Relaxed surfaces of KTe4Ac4As (R-3m)

Miller indices refer to the conventional cell with roughly a = 4.7 Å, c = 60.0 Å. A slab's termination, or an adsorbate's site, needn't be the most stable one. Unless it was free, the lattice is the bulk crystal's, which may come from another functional.

A (0001) slab (8 Ac, 2 As, 2 K and 8 Te atoms), relaxed in RPBE:
20
Lattice="4.7604 0 0 0 8.2452 0 0 0 35.9637" pbc="T T F"
K 0 0.025 8.286
Te 0 2.766 10.311
Te 2.38 6.851 10.286
Ac 2.38 1.396 12.181
Ac 0 5.479 12.186
Te 2.38 4.129 14.203
Te 0 8.238 14.192
Ac 0 2.747 16.311
Ac 2.38 6.872 16.319
As 2.38 1.374 17.982
As 0 5.497 17.982
Ac 2.38 4.121 19.645
Ac 0 0.001 19.652
Te 0 2.756 21.772
Te 2.38 6.864 21.76
Ac 2.38 1.353 23.783
Ac 0 5.515 23.778
Te 2.38 4.143 25.678
Te 0 8.227 25.653
K 0 2.724 27.678

A (0001) slab with O added as an adsorbate (16 Ac, 4 As, 4 K, 1 O and 16 Te atoms), relaxed in RPBE with the first 34 atoms held:
41
Lattice="4.7604 8.2452 0 -4.7604 8.2452 0 0 0 35.9637" pbc="T T F"
K 0 0.025 7.036
K 0 8.27 7.036
Te -2.38 6.851 9.036
Te 2.38 6.851 9.036
Te 0 2.766 9.061
Te 0 11.012 9.061
Ac 0 5.479 10.936
Ac -2.38 9.641 10.931
Ac 2.38 9.641 10.931
Ac 0 13.724 10.936
Te 0 8.238 12.942
Te 0 16.483 12.942
Te -2.38 4.129 12.953
Te 2.38 4.129 12.953
Ac 0 2.747 15.061
Ac -2.38 6.872 15.069
Ac 2.38 6.872 15.069
Ac 0 10.992 15.061
As 0 5.497 16.732
As -2.38 9.619 16.732
As 2.38 9.619 16.732
As 0 13.742 16.732
Ac 0 0.001 18.402
Ac -2.38 4.121 18.395
Ac 2.38 4.121 18.395
Ac 0 8.247 18.402
Te 0 2.756 20.522
Te -2.38 6.864 20.51
Te 2.38 6.864 20.51
Te 0 11.001 20.522
Ac 0 5.515 22.528
Ac -2.38 9.598 22.533
Ac 2.38 9.598 22.533
Ac 0 13.76 22.528
O -4.194 7.889 22.597
Te -2.384 4.27 24.288
Te -0.123 8.153 24.264
Te -2.356 12.373 24.379
Te 3.536 8.832 25.514
K 0.59 10.539 26.47
K 0.037 3.4 26.651

A (0001) slab (16 Ac, 4 As, 4 K and 16 Te atoms), relaxed in RPBE with the first 34 atoms held:
40
Lattice="4.7604 8.2452 0 -4.7604 8.2452 0 0 0 35.9637" pbc="T T F"
K 0 0.025 7.036
K 0 8.27 7.036
Te -2.38 6.851 9.036
Te 2.38 6.851 9.036
Te 0 2.766 9.061
Te 0 11.012 9.061
Ac 0 5.479 10.936
Ac -2.38 9.641 10.931
Ac 2.38 9.641 10.931
Ac 0 13.724 10.936
Te 0 8.238 12.942
Te 0 16.483 12.942
Te -2.38 4.129 12.953
Te 2.38 4.129 12.953
Ac 0 2.747 15.061
Ac -2.38 6.872 15.069
Ac 2.38 6.872 15.069
Ac 0 10.992 15.061
As 0 5.497 16.732
As -2.38 9.619 16.732
As 2.38 9.619 16.732
As 0 13.742 16.732
Ac 0 0.001 18.402
Ac -2.38 4.121 18.395
Ac 2.38 4.121 18.395
Ac 0 8.247 18.402
Te 0 2.756 20.522
Te -2.38 6.864 20.51
Te 2.38 6.864 20.51
Te 0 11.001 20.522
Ac 0 5.515 22.528
Ac -2.38 9.598 22.533
Ac 2.38 9.598 22.533
Ac 0 13.76 22.528
Te -2.38 4.144 24.43
Te 2.387 4.142 24.431
Te 0 8.221 24.406
Te 0 16.474 24.408
K 0.006 2.742 26.411
K 0.013 10.954 26.412
